Relaxed surfaces of CeNi2Sn2 (P4/nmm)

Miller indices refer to the conventional cell with roughly a = 4.4 Å, c = 10.1 Å. A slab's termination, or an adsorbate's site, needn't be the most stable one. Unless it was free, the lattice is the bulk crystal's, which may come from another functional.

A (102) slab (16 Ce, 32 Ni and 32 Sn atoms), relaxed in r2SCAN with the first 24 atoms held:
80
Lattice="8.8912 0 0 0 13.4195 0 0 0 28.9214" pbc="T T F"
Sn 1.111 2.91 12.8
Sn 5.557 2.91 12.8
Sn 3.334 6.256 12.792
Sn 7.78 6.256 12.792
Ni 3.334 3.847 13.628
Ni 7.78 3.847 13.628
Sn 3.334 10.556 13.628
Sn 7.78 10.556 13.628
Ce 3.334 0.574 13.701
Ce 7.78 0.574 13.701
Ni 3.334 8.13 14.45
Ni 7.78 8.13 14.45
Ni 1.111 11.51 14.472
Ni 5.557 11.51 14.472
Ce 1.111 5.646 15.22
Ce 5.557 5.646 15.22
Ni 1.111 2.374 15.293
Ni 5.557 2.374 15.293
Sn 1.111 9.084 15.293
Sn 5.557 9.084 15.293
Sn 3.334 3.31 16.121
Sn 7.78 3.31 16.121
Sn 1.111 13.384 16.13
Sn 5.557 13.384 16.13
Ni 3.382 0.412 7.933
Sn 1.161 1.531 8.394
Sn 5.525 1.592 8.448
Ce 1.237 11.632 8.83
Ce 5.437 11.644 8.815
Ni 1.097 8.235 9.319
Ni 5.589 8.317 9.327
Sn 3.331 9.308 9.332
Sn 7.799 9.406 9.272
Sn 1.095 5.799 9.555
Sn 5.572 5.905 9.623
Sn 7.779 0.176 10.037
Ni 1.13 3.365 10.142
Ni 3.313 6.917 10.212
Ni 7.801 6.99 10.193
Sn 3.342 0.249 10.392
Ce 3.535 3.611 10.449
Ce 7.577 3.57 10.439
Ni 1.045 1.061 11.065
Ni 5.631 1.09 11.061
Ni 3.339 11.181 11.107
Ni 7.776 11.217 11.072
Ce 1.111 8.665 11.861
Ce 5.565 8.68 11.881
Ni 1.111 5.258 12.04
Sn 1.094 12.115 12.016
Sn 5.576 12.121 12.017
Ni 5.556 5.283 12.117
Ni 3.336 0.938 16.804
Ni 7.781 0.962 16.881
Sn 3.314 7.52 16.904
Sn 7.797 7.525 16.905
Ce 3.327 10.96 17.04
Ce 7.78 10.975 17.061
Ni 1.114 8.423 17.849
Ni 5.551 8.459 17.815
Ni 3.259 5.13 17.86
Ni 7.844 5.159 17.857
Ce 5.353 2.609 18.474
Ce 1.312 2.651 18.482
Sn 5.547 5.971 18.53
Ni 1.085 12.649 18.729
Ni 5.573 12.722 18.709
Ni 7.759 2.855 18.78
Sn 1.111 6.045 18.885
Sn 3.315 0.315 19.299
Sn 7.791 0.421 19.366
Sn 1.09 10.234 19.649
Sn 5.557 10.332 19.589
Ni 3.3 11.323 19.594
Ni 7.791 11.404 19.602
Ce 3.452 7.996 20.106
Ce 7.652 8.007 20.091
Sn 3.363 4.629 20.473
Sn 7.727 4.689 20.528
Ni 5.506 5.808 20.989

A (102) slab (16 Ce, 32 Ni and 32 Sn atoms), relaxed in r2SCAN with the first 30 atoms held:
80
Lattice="8.8912 0 0 0 13.4195 0 0 0 28.071" pbc="T T F"
Ni 3.334 0.602 11.941
Ni 7.78 0.602 11.941
Ni 1.111 3.982 11.963
Ni 5.557 3.982 11.963
Ce 1.111 11.537 12.712
Ce 5.557 11.537 12.712
Sn 1.111 1.555 12.785
Sn 5.557 1.555 12.785
Ni 1.111 8.265 12.785
Ni 5.557 8.265 12.785
Sn 1.111 5.856 13.621
Sn 5.557 5.856 13.621
Sn 3.334 9.201 13.613
Sn 7.78 9.201 13.613
Sn 3.334 0.082 14.45
Sn 7.78 0.082 14.45
Ni 3.334 6.792 14.45
Ni 7.78 6.792 14.45
Ce 3.334 3.52 14.523
Ce 7.78 3.52 14.523
Ni 1.111 1.036 15.293
Ni 5.557 1.036 15.293
Ni 3.334 11.076 15.271
Ni 7.78 11.076 15.271
Ce 1.111 8.592 16.041
Ce 5.557 8.592 16.041
Ni 1.111 5.319 16.114
Ni 5.557 5.319 16.114
Sn 1.111 12.029 16.114
Sn 5.557 12.029 16.114
Ce 1.888 9.175 7.419
Ce 6.334 9.175 7.419
Sn 2.857 6.045 7.603
Sn 7.303 6.045 7.603
Ni 0.524 7.142 8.567
Ni 4.97 7.142 8.567
Ni 3.052 3.717 8.769
Ni 7.498 3.717 8.769
Ni 3.587 9.896 8.899
Ni 8.032 9.896 8.899
Sn 0.842 4.655 9.315
Sn 5.288 4.655 9.315
Ce 1.176 1.264 9.544
Ce 5.622 1.264 9.544
Ni 1.33 11.115 9.465
Ni 5.775 11.115 9.465
Sn 3.492 12.227 10.078
Sn 7.938 12.227 10.078
Sn 0.924 8.803 10.403
Sn 5.369 8.803 10.403
Sn 3.33 3.074 11.166
Sn 7.776 3.074 11.166
Ce 3.212 6.493 11.23
Ce 7.657 6.493 11.23
Ni 3.048 9.874 11.229
Ni 7.493 9.874 11.229
Sn 3.358 6.303 16.917
Sn 7.803 6.303 16.917
Sn 1.012 2.909 16.963
Sn 5.458 2.909 16.963
Ce 3.317 0.526 17.69
Ce 7.763 0.526 17.69
Ni 3.182 3.933 17.76
Ni 7.628 3.933 17.76
Sn 3.314 10.547 17.923
Sn 7.76 10.547 17.923
Ni 3.335 8.092 18.65
Ni 7.781 8.092 18.65
Ni 1.087 11.523 18.64
Ni 5.533 11.523 18.64
Ce 1.217 5.598 19.185
Ce 5.662 5.598 19.185
Ni 1.664 2.267 19.332
Ni 6.11 2.267 19.332
Sn 1.111 8.991 19.506
Sn 5.557 8.991 19.506
Sn 3.849 2.989 20.093
Sn 8.295 2.989 20.093
Sn 1.138 0.026 20.2
Sn 5.584 0.026 20.2

A (100) slab (12 Ce, 24 Ni and 24 Sn atoms), relaxed in r2SCAN with the first 20 atoms held:
60
Lattice="8.8912 0 0 0 10.0513 0 0 0 26.694" pbc="T T F"
Ni 1.111 0 12.236
Ni 5.557 0 12.236
Sn 3.334 1.25 12.236
Sn 7.78 1.25 12.236
Ni 3.334 3.752 12.236
Ni 7.78 3.752 12.236
Sn 1.111 5.026 12.236
Sn 5.557 5.026 12.236
Ce 3.334 7.649 12.236
Ce 7.78 7.649 12.236
Ni 3.334 0 14.458
Ni 7.78 0 14.458
Ce 1.111 2.403 14.458
Ce 5.557 2.403 14.458
Sn 3.334 5.026 14.458
Sn 7.78 5.026 14.458
Ni 1.111 6.299 14.458
Ni 5.557 6.299 14.458
Sn 1.111 8.801 14.458
Sn 5.557 8.801 14.458
Sn 3.335 1.213 7.601
Sn 7.78 1.213 7.601
Sn 1.112 5.05 7.552
Sn 5.558 5.05 7.552
Ni 3.335 3.752 7.834
Ni 7.781 3.752 7.834
Ce 3.336 7.703 7.983
Ce 7.782 7.703 7.983
Ni 1.112 0.171 8.176
Ni 5.557 0.171 8.176
Ce 1.111 2.395 9.897
Ce 5.557 2.395 9.897
Ni 1.112 6.262 9.918
Ni 5.558 6.262 9.918
Ni 3.336 10.024 9.89
Ni 7.781 10.024 9.89
Sn 3.335 5.015 9.982
Sn 7.78 5.015 9.982
Sn 1.113 8.738 10.146
Sn 5.559 8.738 10.146
Sn 3.333 1.313 16.548
Sn 7.778 1.313 16.548
Sn 1.111 5.036 16.712
Sn 5.556 5.036 16.712
Ni 1.11 0.027 16.804
Ni 5.555 0.027 16.804
Ni 3.334 3.79 16.776
Ni 7.779 3.79 16.776
Ce 3.334 7.656 16.797
Ce 7.78 7.656 16.797
Ni 3.334 9.88 18.518
Ni 7.779 9.88 18.518
Ce 1.109 2.348 18.711
Ce 5.555 2.348 18.711
Ni 1.11 6.299 18.86
Ni 5.556 6.299 18.86
Sn 3.333 5.002 19.142
Sn 7.779 5.002 19.142
Sn 1.111 8.838 19.093
Sn 5.557 8.838 19.093

A (112) slab (8 Ce, 16 Ni and 16 Sn atoms, net moment 0.1 μB), relaxed in r2SCAN with the first 20 atoms held:
40
Lattice="6.287 0 0 0 11.8556 0 0 0 24.9147" pbc="T T F"
Ni 1.572 2.006 10.467
Sn 1.572 7.914 10.455
Sn 0 0.093 11.125
Sn 3.144 0.093 11.125
Ni 0 6.021 11.125
Ni 3.144 6.021 11.125
Ce 4.715 8.892 11.066
Ce 4.715 3.151 11.183
Sn 1.572 4.128 11.794
Ni 1.572 10.036 11.782
Ni 4.715 0.339 13.133
Sn 4.715 6.247 13.12
Ce 1.572 7.225 13.731
Ce 1.572 1.484 13.848
Ni 0 4.354 13.79
Ni 3.144 4.354 13.79
Sn 0 10.282 13.79
Sn 3.144 10.282 13.79
Ni 4.715 8.369 14.447
Sn 4.715 2.461 14.46
Sn 4.715 9.656 7.716
Sn 0.116 1.682 8.313
Sn 3.027 1.682 8.313
Ni 4.715 3.463 8.365
Ce 1.572 10.527 8.556
Ce 1.572 4.86 8.683
Ni 3.414 7.82 8.78
Ni 6.016 7.82 8.78
Sn 4.715 5.746 9.129
Ni 4.715 11.741 9.067
Sn 1.572 4.629 15.786
Ni 1.572 10.489 15.847
Ni 0.271 2.556 16.134
Ni 2.873 2.556 16.134
Ce 4.715 5.515 16.231
Ce 4.715 11.704 16.359
Ni 1.572 6.912 16.55
Sn 3.26 8.693 16.602
Sn 6.171 8.693 16.602
Sn 1.572 0.719 17.199

A (110) slab (8 Ce, 16 Ni and 16 Sn atoms, net moment 2.2 μB), relaxed in r2SCAN with the first 14 atoms held:
40
Lattice="6.287 0 0 0 10.0513 0 0 0 28.1541" pbc="T T F"
Ni 0 0 12.505
Ni 3.144 0 12.505
Sn 0 5.026 12.505
Sn 3.144 5.026 12.505
Sn 4.715 1.25 14.077
Ce 1.572 2.403 14.077
Ni 4.715 3.752 14.077
Ni 1.572 6.299 14.077
Ce 4.715 7.649 14.077
Sn 1.572 8.801 14.077
Ni 0 0 15.649
Ni 3.144 0 15.649
Sn 0 5.026 15.649
Sn 3.144 5.026 15.649
Sn 4.715 0.704 7.378
Ce 1.572 2.29 8.049
Ni 4.715 2.854 8.741
Sn 3.152 4.942 9.27
Sn 6.279 4.942 9.27
Ni 3.495 0.492 9.583
Ni 5.935 0.492 9.583
Ni 4.715 6.249 10.85
Ce 1.572 7.662 10.901
Sn 4.715 8.744 10.932
Sn 1.572 1.241 11.01
Ni 1.572 3.737 11.009
Ce 4.715 2.426 11.112
Ce 1.572 7.625 17.042
Ni 4.715 6.314 17.145
Sn 4.715 8.81 17.144
Sn 1.572 1.307 17.222
Ce 4.715 2.389 17.253
Ni 1.572 3.802 17.304
Ni 0.352 9.559 18.571
Ni 2.792 9.559 18.571
Sn 0.008 5.109 18.884
Sn 3.135 5.109 18.884
Ni 1.572 7.197 19.413
Ce 4.715 7.761 20.105
Sn 1.572 9.347 20.776

A (103) slab (16 Ce, 32 Ni and 32 Sn atoms), relaxed in r2SCAN with the first 40 atoms held:
80
Lattice="8.8912 0 0 4.4456 16.7003 0 0 0 24.9448" pbc="T T F"
Ni 5.557 6.937 10.466
Ni 10.003 6.937 10.466
Sn 7.78 15.287 10.466
Sn 12.225 15.287 10.466
Sn 5.557 4.41 10.805
Sn 10.003 4.41 10.805
Ni 7.78 12.746 10.787
Ni 12.225 12.746 10.787
Ce 5.557 10.158 11.047
Ce 10.003 10.158 11.047
Ce 3.334 1.941 11.223
Ce 7.78 1.941 11.223
Sn 3.334 7.689 11.464
Sn 7.78 7.689 11.464
Ni 5.557 16.054 11.482
Ni 10.003 16.054 11.482
Ni 3.334 5.162 11.803
Ni 7.78 5.162 11.803
Sn 5.557 13.512 11.803
Sn 10.003 13.512 11.803
Ni 1.111 3.387 13.141
Ni 5.557 3.387 13.141
Sn 3.334 11.737 13.141
Sn 7.78 11.737 13.141
Sn 1.111 0.859 13.481
Sn 5.557 0.859 13.481
Ni 3.334 9.196 13.462
Ni 7.78 9.196 13.462
Ce 5.557 6.608 13.722
Ce 10.003 6.608 13.722
Ce 7.78 15.091 13.898
Ce 12.225 15.091 13.898
Sn 3.334 4.139 14.14
Sn 7.78 4.139 14.14
Ni 5.557 12.503 14.158
Ni 10.003 12.503 14.158
Ni 3.334 1.612 14.479
Ni 7.78 1.612 14.479
Sn 5.557 9.962 14.479
Sn 10.003 9.962 14.479
Sn 3.333 2.254 7.741
Sn 7.778 2.254 7.741
Sn 5.562 7.799 8.1
Sn 10.008 7.799 8.1
Ni 7.779 16.364 8.214
Ni 12.225 16.364 8.214
Ni 5.559 10.231 8.46
Ni 10.005 10.231 8.46
Ce 5.558 13.766 8.578
Ce 10.004 13.766 8.578
Ce 3.335 5.438 8.699
Ce 7.781 5.438 8.699
Sn 3.336 11.319 8.67
Sn 7.782 11.319 8.67
Ni 1.11 2.973 8.772
Ni 5.555 2.973 8.772
Sn 1.111 0.426 8.997
Sn 5.556 0.426 8.997
Ni 3.34 8.735 9.045
Ni 7.786 8.735 9.045
Sn 3.335 8.123 15.947
Sn 7.781 8.123 15.947
Ni 5.551 16.514 15.9
Ni 9.997 16.514 15.9
Ce 1.111 3.111 16.246
Ce 5.556 3.111 16.246
Ni 3.336 5.576 16.173
Ni 7.782 5.576 16.173
Sn 5.555 13.93 16.275
Sn 10.001 13.93 16.275
Ce 3.333 11.483 16.367
Ce 7.779 11.483 16.367
Ni 7.778 15.018 16.484
Ni 12.223 15.018 16.484
Ni 5.558 8.885 16.731
Ni 10.003 8.885 16.731
Sn 3.329 0.75 16.845
Sn 7.775 0.75 16.845
Sn 5.559 6.295 17.204
Sn 10.004 6.295 17.204
